Relaxed structures: Si0.34375Ge0.65625/Si0.125Ge0.875 on Ge(001)

Each layer is strained to the substrate's lattice, and an alloy is one quasirandom cell.

A superlattice of the two layers (Ge74Si22), relaxed in r2SCAN:
96
Lattice="7.9903 0 0 0 7.9903 0 0 0 33.3216" pbc="T T T"
Ge 3.998 0.029 0.69
Ge 4.015 3.969 0.692
Ge 7.972 4.007 0.715
Ge 7.987 7.981 0.686
Ge 2.001 4.012 2.11
Si 5.991 4.012 2.086
Ge 1.99 7.972 2.092
Ge 6.001 7.973 2.103
Si 5.992 5.963 3.432
Ge 1.966 1.987 3.504
Ge 6.026 2.03 3.477
Si 2 6.002 3.457
Ge 4.001 6.016 4.798
Ge 7.986 5.987 4.811
Ge 4.002 1.974 4.866
Si 7.986 2.002 4.888
Si 7.96 0.006 6.185
Si 0.025 3.988 6.194
Ge 3.968 4.013 6.217
Si 4.025 7.972 6.208
Ge 1.993 7.962 7.535
Si 5.997 7.961 7.533
Si 1.966 4.024 7.557
Ge 6.024 4.023 7.557
Ge 1.992 2.027 8.914
Ge 5.996 1.966 8.905
Si 1.989 5.967 8.904
Si 6 6.021 8.897
Ge 4 2.006 10.321
Ge 7.984 1.998 10.325
Ge 3.999 5.985 10.255
Ge 7.984 5.994 10.259
Ge 4.031 4.013 11.729
Ge 7.953 4.017 11.711
Ge 0.006 7.97 11.693
Ge 3.989 7.974 11.691
Ge 1.985 4.027 13.101
Si 6.004 4.027 13.122
Ge 1.994 7.957 13.106
Ge 5.996 7.958 13.094
Ge 1.966 1.995 14.487
Ge 6.025 2.013 14.472
Si 1.991 5.992 14.48
Si 6 5.979 14.467
Ge 0 6.02 15.847
Ge 3.995 5.993 15.813
Si 0 1.97 15.874
Ge 3.996 1.996 15.853
Si 0.021 0.025 17.234
Ge 0 3.967 17.221
Ge 3.995 4.003 17.236
Ge 3.972 7.98 17.25
Si 1.97 0.005 18.601
Ge 6.021 0.005 18.61
Ge 1.995 3.991 18.633
Ge 5.994 3.991 18.635
Ge 2.021 1.963 20.017
Ge 5.968 1.991 20.045
Ge 1.983 6.027 19.996
Ge 6.005 5.998 20.024
Ge 0.005 1.993 21.421
Si 3.989 1.988 21.413
Ge 0.005 5.998 21.439
Ge 3.988 6.003 21.407
Ge 0 0.009 22.842
Ge 3.995 0.027 22.803
Ge 0.005 3.986 22.835
Ge 3.99 3.969 22.796
Ge 2.008 0.01 24.231
Ge 5.982 0.01 24.231
Ge 2.004 3.985 24.237
Ge 5.986 3.985 24.237
Ge 2 5.997 25.629
Ge 5.993 6.002 25.637
Ge 2.024 1.993 25.66
Ge 5.968 1.988 25.667
Si 3.991 1.991 27.035
Ge 3.991 5.999 27.037
Ge 0.006 1.966 27.059
Ge 0.007 6.025 27.061
Ge 3.966 0.03 28.431
Ge 0.001 3.989 28.437
Ge 3.994 3.965 28.402
Si 0.03 0.007 28.461
Si 1.981 0.012 29.816
Ge 6.012 0.012 29.805
Ge 2.01 3.983 29.828
Ge 5.981 3.983 29.826
Ge 2.022 1.971 31.234
Ge 5.968 1.992 31.249
Ge 2.004 6.019 31.19
Ge 5.986 5.997 31.204
Ge 0.001 2.003 32.631
Si 3.995 1.992 32.626
Ge 0.001 5.99 32.599
Ge 3.995 6.001 32.619
